Relaxed structures from a DFT study of F on O's site in amorphous In-Ga-Zn oxide (In:Ga:Zn = 1:3:2)

They can include metastable forms and reference structures, such as a clean host or a free molecule. Learned potentials proposed many of the starting structures, and made any amorphous part.

A periodic cell (FGa36In12O95Zn24, charge +1), relaxed in r2SCAN:
168
Lattice="12.8426 0 0 0 12.8426 0 0 0 12.8426" pbc="T T T"
O 8.266 11.753 0.044
In 2.201 3.144 0.16
O 7.073 1.367 0.328
Ga 5.949 2.86 0.333
O 3.984 8.606 0.273
Zn 10.152 7.752 0.392
O 6.33 9.865 0.414
Ga 9.998 12.143 0.399
In 8.862 2.603 0.493
In 3.514 6.468 0.463
Zn 0.111 5.968 0.551
Zn 12.075 2.883 0.703
O 7.295 4.082 0.676
O 0.716 12.107 0.708
O 10.44 3.83 0.912
O 1.627 7.007 1.125
O 9.747 9.48 1.211
O 2.237 1.321 1.258
O 4.407 3.015 1.273
O 0.691 4.167 1.32
In 4.391 10.495 1.264
Ga 7.078 12.629 1.308
In 7.3 6.103 1.351
O 11.296 6.549 1.363
Zn 1.052 8.695 1.587
Zn 7.8 9.521 1.682
O 5.294 12.482 1.874
Zn 4.09 1.203 2.035
O 10.798 11.991 1.995
Ga 10.498 5.135 2.231
O 4.229 5.799 2.288
O 8.976 1.514 2.447
O 7.011 7.852 2.373
O 2.504 10.229 2.381
Ga 1.024 11.346 2.381
O 12.668 9.912 2.463
Ga 10.861 10.126 2.483
O 7.748 11.495 2.637
O 11.942 1.956 2.691
Zn 1.053 1.651 2.773
O 8.786 5.492 2.76
Zn 5.09 4.062 2.906
Ga 10.622 0.756 2.967
Zn 0.635 4.851 3.135
O 6.311 2.457 3.307
O 5.06 9.791 3.252
O 1.159 12.677 3.608
Zn 6.001 11.431 3.682
O 11.522 4.73 3.767
Ga 3.292 6.163 3.802
O 3.478 1.725 3.855
Ga 8.065 2.211 3.913
O 1.476 6.403 3.883
Zn 5.866 7.962 3.865
O 1.123 3.161 4.069
O 10.11 10.019 4.138
O 6.311 5.279 4.212
Zn 8.91 11.595 4.343
Ga 8.139 5.209 4.494
In 3.345 9.763 4.463
O 10.252 0.169 4.629
Zn 12.051 2.979 4.57
O 3.761 4.488 4.551
Ga 2.622 0.158 4.699
O 3.976 7.616 4.736
O 4.447 12.302 4.665
In 5.43 1.317 4.87
O 8.887 3.546 4.873
O 11.803 7.548 4.907
Ga 0.783 7.601 5.115
O 1.382 9.335 5.102
Ga 2.648 3.08 5.184
Zn 10.991 5.832 5.345
O 7.225 11.41 5.29
O 7.528 1.335 5.497
O 6.932 8.316 5.518
Ga 10.851 8.997 5.452
O 9.118 6.332 5.592
Ga 5.386 4.626 5.733
O 2.454 11.478 5.856
O 2.284 1.362 6.062
O 4.898 2.848 6.21
Ga 6.509 9.948 6.189
O 4.675 10.043 6.215
Zn 11.132 0.32 6.35
Ga 0.804 10.743 6.396
O 12.026 2.25 6.469
Ga 8.302 7.649 6.564
O 11.976 9.864 6.622
O 1.484 6.987 6.707
Zn 3.474 7.245 6.668
Ga 4.152 11.749 6.744
Zn 8.109 3.015 6.755
O 1.853 3.74 6.834
O 6.998 4.629 6.776
O 11.973 5.087 6.845
O 9.598 8.92 6.82
O 5.39 0.269 6.993
O 4.509 5.636 7.037
O 12.805 12.377 7.008
In 7.591 12.693 7.135
Ga 1.053 2.063 7.225
O 9.632 12.353 7.319
Ga 11.345 3.574 7.691
Zn 10.209 10.607 7.682
Ga 5.315 1.94 7.817
Ga 0.548 5.829 7.805
O 7.16 10.594 7.787
O 9.547 3.472 8.037
Zn 3.278 4.422 8.098
O 7.139 1.843 8.229
O 7.476 7.506 8.227
O 1.207 10.161 8.215
O 3.783 8.27 8.281
Zn 12.546 8.897 8.326
In 6.33 5.753 8.353
O 3.665 11.546 8.516
Ga 2.943 9.863 8.711
O 1.052 1.429 8.938
O 4.143 2.848 8.875
O 12.394 7.1 8.865
O 1.817 5.292 9.039
In 0.135 12.271 9.079
O 12.129 3.701 9.318
In 7.003 9.268 9.341
O 11.446 10.345 9.298
Ga 9.109 4.076 9.719
O 4.74 5.735 9.695
O 11.514 0.859 9.922
Ga 4.186 7.502 9.912
O 7.492 5.046 10.031
O 8.493 0.044 10.248
O 5.337 0.704 10.204
Zn 7.139 1.528 10.209
Ga 12.789 2.269 10.226
O 10.052 5.552 10.305
Ga 11.62 6.482 10.425
O 3.424 9.794 10.468
O 8.738 9.887 10.502
O 6.265 10.86 10.541
Ga 4.263 2.148 10.563
O 5.839 8.087 10.602
Ga 10.498 9.561 10.623
In 4.395 11.699 10.567
Ga 9.935 1.069 10.74
Ga 1.813 5.685 10.801
O 8.893 2.643 10.894
O 1.048 12.078 10.949
Zn 8.494 6.373 11.085
O 2.787 7.234 11.078
Ga 7.845 11.423 11.131
Zn 5.73 5.089 11.234
O 10.909 7.984 11.341
O 5.602 3.157 11.384
O 0.11 5.802 11.463
O 2.852 1.659 11.557
Zn 2.448 9.001 11.883
O 0.308 2.422 12.013
O 2.901 4.803 12.034
F 11.105 11.045 12.006
Ga 0.298 10.986 12.177
Ga 2.13 0.186 12.518
Ga 5.767 8.326 12.453
O 0.678 9.292 12.487
O 3.53 11.788 12.524
O 10.234 0.995 12.606
O 5.638 6.407 12.721
O 8.341 7.196 12.702

A periodic cell (FGa36In12O95Zn24, charge +1), relaxed in HSE06:
168
Lattice="12.8426 0 0 0 12.8426 0 0 0 12.8426" pbc="T T T"
O 8.252 11.748 0.037
In 2.181 3.15 0.14
Ga 5.955 2.866 0.342
O 3.968 8.605 0.272
O 7.077 1.373 0.361
Zn 10.165 7.75 0.401
O 6.308 9.854 0.416
Ga 9.976 12.147 0.399
In 8.854 2.599 0.522
Zn 0.12 5.971 0.545
In 3.512 6.467 0.48
Zn 12.074 2.897 0.708
O 7.299 4.085 0.686
O 0.742 12.112 0.701
O 10.428 3.821 0.927
O 1.63 7.02 1.112
O 2.239 1.342 1.244
O 9.75 9.475 1.22
O 4.421 3.019 1.284
O 0.692 4.168 1.321
In 7.314 6.108 1.341
In 4.381 10.49 1.262
Ga 7.051 12.613 1.296
O 11.3 6.533 1.364
Zn 1.069 8.716 1.569
Zn 7.795 9.509 1.671
O 5.275 12.471 1.862
Zn 4.088 1.219 2.04
O 10.78 11.996 1.987
Ga 10.494 5.133 2.235
O 4.22 5.804 2.297
O 7.008 7.84 2.369
O 2.504 10.226 2.377
Ga 1.033 11.35 2.373
O 8.989 1.534 2.467
O 12.668 9.93 2.451
Ga 10.865 10.136 2.478
O 7.733 11.502 2.628
O 11.948 1.943 2.701
Zn 1.063 1.652 2.774
O 8.784 5.495 2.76
Zn 5.079 4.06 2.919
Ga 10.621 0.756 2.969
Zn 0.628 4.853 3.14
O 5.041 9.793 3.249
O 6.305 2.442 3.32
O 1.185 12.677 3.593
Zn 5.99 11.428 3.678
O 11.514 4.73 3.772
Ga 3.293 6.16 3.813
O 3.475 1.727 3.863
Ga 8.053 2.206 3.921
O 1.481 6.406 3.882
Zn 5.866 7.969 3.862
O 1.125 3.165 4.068
O 10.125 10.018 4.132
O 6.31 5.262 4.232
Zn 8.908 11.584 4.328
Ga 8.137 5.206 4.487
In 3.343 9.752 4.466
O 10.257 0.157 4.623
Zn 12.057 2.977 4.563
O 3.76 4.487 4.561
Ga 2.627 0.158 4.702
O 3.972 7.614 4.739
O 4.451 12.319 4.67
In 5.425 1.323 4.877
O 8.865 3.543 4.875
O 11.812 7.552 4.92
Ga 0.791 7.599 5.117
O 1.393 9.331 5.108
Ga 2.643 3.078 5.181
O 7.225 11.401 5.284
Zn 10.989 5.842 5.354
Ga 10.861 9.003 5.449
O 7.518 1.325 5.496
O 6.939 8.327 5.511
O 9.104 6.323 5.597
Ga 5.385 4.621 5.748
O 2.456 11.479 5.854
O 2.266 1.361 6.053
O 4.899 2.841 6.212
Ga 6.504 9.948 6.185
O 4.674 10.05 6.198
Zn 11.124 0.313 6.351
Ga 0.812 10.74 6.41
O 12.027 2.254 6.472
Ga 8.303 7.656 6.556
O 11.983 9.865 6.618
O 1.487 6.976 6.704
Zn 3.477 7.236 6.679
Ga 4.153 11.747 6.74
Zn 8.111 3.015 6.76
O 1.862 3.727 6.832
O 6.981 4.61 6.804
O 9.603 8.918 6.807
O 11.977 5.091 6.852
O 5.388 0.264 6.995
O 4.512 5.629 7.047
O 12.794 12.362 7.029
In 7.586 12.681 7.109
Ga 1.049 2.068 7.219
O 9.616 12.343 7.309
Ga 11.346 3.579 7.689
Zn 10.216 10.605 7.683
Ga 5.322 1.936 7.809
Ga 0.548 5.837 7.811
O 7.144 10.589 7.782
O 9.553 3.474 8.039
Zn 3.278 4.403 8.1
O 7.139 1.815 8.218
O 7.462 7.515 8.212
O 1.219 10.153 8.211
O 3.789 8.279 8.283
Zn 12.549 8.906 8.33
In 6.342 5.754 8.357
O 3.684 11.539 8.513
Ga 2.948 9.868 8.713
O 1.039 1.438 8.93
O 4.161 2.831 8.883
O 12.398 7.104 8.866
O 1.816 5.286 9.04
In 0.132 12.299 9.085
O 12.131 3.699 9.309
In 6.998 9.269 9.332
O 11.437 10.335 9.301
Ga 9.111 4.074 9.717
O 4.763 5.741 9.691
O 11.516 0.866 9.94
Ga 4.193 7.494 9.899
O 7.505 5.056 10.03
O 5.347 0.698 10.25
Zn 7.158 1.49 10.182
Ga 12.787 2.277 10.223
O 8.517 0.028 10.263
O 10.069 5.54 10.296
Ga 11.624 6.482 10.419
O 3.41 9.818 10.469
O 8.735 9.875 10.49
O 6.273 10.86 10.529
Ga 4.277 2.145 10.574
O 5.828 8.107 10.597
Ga 10.492 9.554 10.621
In 4.408 11.692 10.565
Ga 9.937 1.077 10.752
Ga 1.816 5.693 10.798
O 8.888 2.638 10.879
O 1.033 12.088 10.94
Zn 8.524 6.366 11.085
O 2.793 7.236 11.053
Ga 7.852 11.409 11.124
Zn 5.738 5.095 11.235
O 10.9 7.98 11.332
O 5.58 3.173 11.409
O 0.117 5.819 11.454
O 2.848 1.669 11.55
Zn 2.442 8.988 11.864
O 0.301 2.452 12.003
F 11.101 11.052 12.012
O 2.881 4.82 12.054
Ga 0.299 11.005 12.174
Ga 5.737 8.329 12.444
Ga 2.152 0.192 12.518
O 0.68 9.316 12.478
O 3.541 11.794 12.514
O 10.211 0.997 12.615
O 5.635 6.42 12.725
O 8.366 7.169 12.71

A periodic cell (FGa36In12O95Zn24, charge -1), relaxed in r2SCAN:
168
Lattice="12.8426 0 0 0 12.8426 0 0 0 12.8426" pbc="T T T"
In 2.172 3.184 0.122
O 7.056 1.361 0.239
O 8.584 11.853 0.174
Ga 10.492 12.111 0.152
Ga 5.922 2.853 0.324
O 3.991 8.72 0.344
In 8.823 2.605 0.38
Zn 0.04 5.872 0.385
O 6.408 9.962 0.402
In 3.441 6.577 0.453
Zn 11.981 2.861 0.62
O 7.266 4.069 0.696
Zn 10.021 7.746 0.726
O 0.757 12.169 0.747
O 10.36 3.817 0.946
O 1.484 7.041 0.988
O 2.229 1.383 1.247
O 4.402 3.029 1.295
O 0.613 4.153 1.277
In 7.285 6.093 1.308
Zn 0.59 8.619 1.279
In 4.476 10.636 1.305
O 11.343 6.523 1.376
Ga 7.37 12.768 1.435
O 9.62 9.281 1.756
Zn 7.716 9.604 1.848
O 5.453 12.596 1.948
Zn 4.091 1.216 2.044
O 10.793 12.051 1.999
Ga 10.464 5.136 2.216
O 4.119 5.802 2.262
O 6.84 7.851 2.251
O 8.786 1.404 2.383
O 12.664 9.94 2.428
Ga 1.051 11.371 2.379
O 2.681 10.565 2.525
Ga 10.854 10.268 2.597
Zn 0.969 1.659 2.714
O 11.85 1.992 2.666
O 8.774 5.586 2.766
O 7.794 11.503 2.753
Ga 10.53 0.776 2.918
Zn 5.049 4.101 2.893
Zn 0.576 4.914 3.058
O 5.15 9.857 3.283
O 6.259 2.505 3.359
O 1.069 12.732 3.637
O 11.486 4.76 3.738
Zn 6.005 11.547 3.707
Ga 3.253 6.206 3.805
O 1.44 6.46 3.798
Zn 5.833 7.989 3.835
O 3.44 1.762 3.87
Ga 8.014 2.197 3.913
O 1.069 3.214 4.015
O 6.291 5.304 4.217
O 10.343 10.343 4.346
In 3.365 9.853 4.441
Zn 11.996 3.008 4.528
Ga 8.124 5.229 4.482
Zn 8.913 11.679 4.473
O 10.146 0.407 4.649
O 3.739 4.535 4.578
Ga 2.535 0.213 4.722
O 3.971 7.664 4.702
O 4.367 12.333 4.706
O 8.868 3.551 4.814
In 5.364 1.353 4.905
O 11.807 7.634 4.855
Ga 2.575 3.158 5.124
Ga 0.798 7.65 5.079
O 1.419 9.381 5.144
Zn 10.97 5.93 5.268
O 7.18 11.448 5.345
O 7.485 1.354 5.515
O 6.927 8.382 5.46
Ga 10.889 9.066 5.512
O 9.086 6.362 5.59
Ga 5.398 4.643 5.747
O 2.373 11.596 5.956
O 2.215 1.498 6.053
Ga 6.443 9.967 6.204
O 4.604 10.077 6.233
Zn 11.11 0.327 6.345
O 4.916 2.886 6.263
O 12.008 2.254 6.451
Ga 8.288 7.723 6.535
Ga 0.808 10.712 6.511
O 11.982 5.04 6.632
O 1.58 6.907 6.571
Zn 8.084 2.985 6.723
Zn 3.515 7.319 6.664
O 12.036 9.774 6.744
O 1.784 3.908 6.838
O 7.02 4.623 6.792
O 9.568 8.989 6.795
Ga 4.096 11.795 6.771
O 5.348 0.301 7.005
O 4.575 5.71 7.032
O 12.723 12.332 7.12
Ga 1.01 2.217 7.22
O 9.619 12.265 7.249
In 7.573 12.666 7.159
Ga 11.278 3.635 7.569
Ga 0.727 5.601 7.601
O 7.031 10.623 7.819
Zn 10.337 10.607 7.805
Ga 5.339 1.945 7.866
O 9.525 3.433 8.019
O 7.172 1.775 8.245
Zn 3.439 4.533 8.185
O 7.398 7.616 8.161
O 3.804 8.306 8.309
O 1.224 10.1 8.297
In 6.396 5.816 8.355
Zn 12.583 8.742 8.429
O 12.524 6.859 8.644
O 3.648 11.603 8.559
Ga 2.969 9.898 8.76
O 1.066 1.58 8.925
O 4.154 2.884 8.881
O 1.957 5.36 9.029
O 12.304 3.924 9.077
In 0.209 12.423 9.147
In 7.024 9.335 9.412
O 11.405 10.118 9.396
Ga 8.979 3.909 9.73
O 4.802 5.813 9.703
O 11.484 1.084 9.802
O 7.567 5.116 10.022
Ga 11.595 5.986 10.007
Ga 4.218 7.575 9.96
Ga 12.763 2.471 10.143
O 10.252 7.357 10.083
O 5.318 0.781 10.167
Zn 7.188 1.231 10.206
O 8.636 12.709 10.306
Ga 10.377 9.097 10.506
O 3.527 9.845 10.497
Ga 4.252 2.223 10.589
O 10.251 4.851 10.625
O 8.693 9.76 10.648
O 6.377 11.012 10.599
In 4.474 11.745 10.597
O 5.84 8.183 10.671
Ga 9.968 1.037 10.773
Ga 1.808 5.819 10.765
O 8.703 2.47 10.868
Zn 8.903 6.317 11.047
O 0.952 12.165 11.031
O 2.798 7.354 11.119
Zn 5.82 5.188 11.246
O 0.065 5.912 11.31
O 5.491 3.289 11.437
Ga 7.971 11.318 11.382
O 2.832 1.673 11.549
O 0.267 2.62 11.909
Zn 2.458 9.216 11.929
O 2.817 4.896 12.049
F 10.997 8.944 12.229
Ga 12.688 11.194 12.238
O 0.704 9.585 12.43
Ga 2.112 0.157 12.516
Ga 5.764 8.393 12.535
O 3.611 11.875 12.543
O 10.371 1.149 12.615
O 5.605 6.473 12.736
O 8.466 7.032 12.71

A periodic cell (FGa36In12O95Zn24, charge -1), relaxed in HSE06:
168
Lattice="12.8426 0 0 0 12.8426 0 0 0 12.8426" pbc="T T T"
In 2.157 3.187 0.105
O 8.548 11.831 0.138
Ga 10.46 12.11 0.163
O 7.062 1.366 0.29
Ga 5.931 2.86 0.336
O 3.965 8.708 0.331
In 8.824 2.592 0.447
Zn 0.048 5.888 0.383
O 6.365 9.936 0.429
In 3.436 6.572 0.466
Zn 11.992 2.888 0.642
O 7.271 4.074 0.702
Zn 10.035 7.756 0.721
O 0.772 12.172 0.744
O 10.361 3.821 0.947
O 1.489 7.063 0.974
O 2.226 1.401 1.231
O 4.418 3.027 1.306
O 0.625 4.168 1.28
In 7.299 6.101 1.299
Zn 0.606 8.649 1.275
In 4.443 10.612 1.301
O 11.341 6.519 1.377
Ga 7.288 12.693 1.37
O 9.627 9.311 1.716
Zn 7.715 9.58 1.84
O 5.409 12.562 1.912
Zn 4.082 1.225 2.046
O 10.765 12.063 2.004
Ga 10.464 5.137 2.215
O 4.114 5.808 2.267
O 6.88 7.827 2.291
O 8.842 1.477 2.423
O 12.661 9.962 2.429
Ga 1.059 11.379 2.377
O 2.67 10.542 2.525
Ga 10.852 10.279 2.587
Zn 0.99 1.667 2.724
O 11.873 1.99 2.678
O 7.767 11.521 2.732
O 8.772 5.566 2.762
Ga 10.54 0.792 2.932
Zn 5.039 4.096 2.908
Zn 0.575 4.924 3.065
O 5.131 9.845 3.278
O 6.255 2.492 3.373
O 1.097 12.735 3.628
O 11.482 4.768 3.738
Zn 5.988 11.532 3.698
Ga 3.259 6.205 3.812
O 1.451 6.471 3.797
Zn 5.841 7.99 3.848
O 3.437 1.766 3.876
Ga 8.009 2.208 3.923
O 1.076 3.228 4.02
O 6.293 5.288 4.241
O 10.309 10.306 4.322
In 3.365 9.834 4.437
Zn 8.91 11.68 4.445
Zn 12.009 3.02 4.528
Ga 8.125 5.231 4.476
O 3.741 4.537 4.584
Ga 2.543 0.218 4.729
O 10.178 0.372 4.654
O 3.975 7.657 4.708
O 4.372 12.35 4.697
O 8.848 3.558 4.838
In 5.366 1.354 4.906
O 11.823 7.641 4.875
Ga 2.579 3.161 5.123
Ga 0.813 7.655 5.084
O 1.439 9.381 5.15
Zn 10.97 5.943 5.271
O 7.182 11.444 5.333
O 7.482 1.347 5.514
O 6.932 8.393 5.472
Ga 10.897 9.075 5.506
O 9.076 6.361 5.59
Ga 5.402 4.638 5.763
O 2.203 1.508 6.049
O 2.373 11.614 5.966
Ga 6.439 9.976 6.2
O 4.604 10.091 6.211
O 4.913 2.88 6.256
Zn 11.111 0.32 6.364
O 12.008 2.265 6.464
Ga 8.293 7.728 6.534
Ga 0.826 10.714 6.536
O 11.983 5.041 6.63
O 1.585 6.897 6.569
Zn 8.09 2.989 6.731
Zn 3.519 7.3 6.673
O 12.038 9.807 6.721
O 1.788 3.911 6.835
O 7.001 4.604 6.829
O 9.585 8.976 6.792
Ga 4.094 11.795 6.772
O 5.342 0.298 6.999
O 4.575 5.692 7.046
In 7.574 12.661 7.135
Ga 1.005 2.234 7.211
O 12.73 12.334 7.174
O 9.611 12.266 7.263
Ga 11.271 3.65 7.569
Ga 0.725 5.607 7.607
Ga 5.345 1.944 7.847
O 7.022 10.625 7.813
Zn 10.34 10.603 7.802
O 9.528 3.435 8.035
O 7.166 1.749 8.232
Zn 3.431 4.502 8.183
O 7.394 7.611 8.153
O 3.849 8.304 8.303
O 1.263 10.025 8.257
In 6.403 5.815 8.365
Zn 12.588 8.739 8.413
O 12.526 6.853 8.645
O 3.669 11.585 8.56
Ga 2.992 9.882 8.75
O 1.045 1.64 8.929
O 4.174 2.859 8.889
O 1.957 5.342 9.033
O 12.287 3.966 9.076
In 0.188 12.519 9.174
In 7.015 9.325 9.392
O 11.4 10.085 9.38
Ga 8.981 3.907 9.746
O 4.821 5.808 9.706
O 11.474 1.138 9.826
Ga 4.225 7.558 9.949
O 7.574 5.116 10.026
Ga 11.602 5.966 10.002
O 10.254 7.33 10.075
O 5.329 0.758 10.222
Zn 7.195 1.23 10.183
Ga 12.746 2.53 10.15
O 8.656 12.718 10.29
Ga 10.375 9.069 10.477
O 3.522 9.845 10.49
Ga 4.264 2.203 10.598
O 10.258 4.838 10.633
O 8.698 9.752 10.592
O 6.385 10.989 10.598
In 4.487 11.722 10.598
O 5.834 8.19 10.66
Ga 9.957 1.062 10.792
Ga 1.811 5.816 10.763
O 8.685 2.471 10.874
O 0.926 12.186 11.028
Zn 8.915 6.301 11.053
O 2.8 7.347 11.093
Zn 5.825 5.18 11.253
O 0.071 5.908 11.304
Ga 7.999 11.314 11.32
O 2.825 1.679 11.544
O 5.477 3.285 11.457
O 0.259 2.657 11.909
Zn 2.438 9.193 11.898
O 2.806 4.906 12.066
F 10.995 8.945 12.196
Ga 12.681 11.209 12.243
O 0.701 9.606 12.427
Ga 2.121 0.159 12.511
Ga 5.73 8.395 12.513
O 3.603 11.864 12.527
O 10.338 1.141 12.627
O 5.605 6.484 12.741
O 8.485 7.018 12.716
